Relaxed crystal structures

GdSF (P4/nmm), relaxed in PBE:
{"group": "P4/nmm", "origin": 2, "cell": {"a": 3.849, "c": 6.917}, "sites": [["Gd", "2c", 0.25, 0.25, 0.2303], ["S", "2c", 0.25, 0.25, 0.6444], ["F", "2a", 0.75, 0.25, 0]]}

EuGd2S4 (I-42d), relaxed in PBE:
{"group": "I-42d", "cell": {"a": 8.523, "c": 8.475}, "sites": [["Eu", "4a", 0, 0, 0], ["Gd", "8d", 0.6253, 0.25, 0.125], ["S", "16e", 0.9267, 0.1751, 0.3085]]}

Gd2CS (P63/mmc), relaxed in PBE:
{"group": "P6_3/mmc", "cell": {"a": 3.754, "c": 13.099}, "sites": [["C", "2a", 0, 0, 0], ["S", "2d", "1/3", "2/3", 0.75], ["Gd", "4f", "1/3", "2/3", 0.1047]]}

GdHS (P63/mmc), relaxed in PBE:
{"group": "P6_3/mmc", "cell": {"a": 3.823, "c": 7.441}, "sites": [["S", "2a", 0, 0, 0], ["Gd", "2c", "1/3", "2/3", 0.25], ["H", "2d", "1/3", "2/3", 0.75]]}

GdHS (P-6m2), relaxed in PBE:
{"group": "P-6m2", "cell": {"a": 3.798, "c": 3.778}, "sites": [["Gd", "1a", 0, 0, 0], ["S", "1d", "1/3", "2/3", 0.5], ["H", "1e", "2/3", "1/3", 0]]}

Gd2OS2 (P21/c), relaxed in PBE:
{"group": "P2_1/c", "cell": {"a": 8.379, "b": 7.02, "c": 6.945, "beta": 99.08}, "sites": [["Gd", "4e", 0.0776, 0.1404, 0.8175], ["Gd", "4e", 0.3621, 0.9455, 0.2495], ["O", "4e", 0.1173, 0.0872, 0.1491], ["S", "4e", 0.1783, 0.6386, 0.071], ["S", "4e", 0.4234, 0.2241, 0.9702]]}

Gd4N2S3 (Pnnm), relaxed in PBE:
{"group": "Pnnm", "cell": {"a": 6.616, "b": 14.824, "c": 3.872}, "sites": [["Gd", "4g", 0.215, 0.9356, 0], ["Gd", "4g", 0.7189, 0.345, 0], ["N", "4g", 0.1236, 0.0832, 0], ["S", "2c", 0, 0.5, 0], ["S", "4g", 0.3002, 0.2972, 0]]}

Gd8C3S6 (P-31m), relaxed in PBE:
{"group": "P-31m", "cell": {"a": 6.599, "c": 9.744}, "sites": [["C", "1a", 0, 0, 0], ["C", "2c", "1/3", "2/3", 0], ["Gd", "6k", 0.3328, 0, 0.1402], ["S", "6k", 0.6598, 0, 0.3282], ["Gd", "2d", "1/3", "2/3", 0.5]]}

Gd5H7S4 (R3m), relaxed in PBE:
{"group": "R3m", "cell": {"a": 3.79, "c": 55.105}, "sites": [["Gd", "3a", 0, 0, 0.6963], ["Gd", "3a", 0, 0, 0.7652], ["Gd", "3a", 0, 0, 0.1661], ["Gd", "3a", 0, 0, 0.2348], ["Gd", "3a", 0, 0, 0.3036], ["S", "3a", 0, 0, 0.3974], ["S", "3a", 0, 0, 0.4656], ["S", "3a", 0, 0, 0.5338], ["S", "3a", 0, 0, 0.6025], ["H", "3a", 0, 0, 0.0263], ["H", "3a", 0, 0, 0.0977], ["H", "3a", 0, 0, 0.8336], ["H", "3a", 0, 0, 0.9015], ["H", "3a", 0, 0, 0.9736], ["H", "3a", 0, 0, 0.345], ["H", "3a", 0, 0, 0.6549]]}

GdPS (Pnma), relaxed in PBE:
{"group": "Pnma", "cell": {"a": 16.99, "b": 3.726, "c": 3.836}, "sites": [["Gd", "4c", 0.1415, 0.25, 0.7225], ["S", "4c", 0.3136, 0.25, 0.7254], ["P", "4c", 0.0028, 0.25, 0.1889]]}
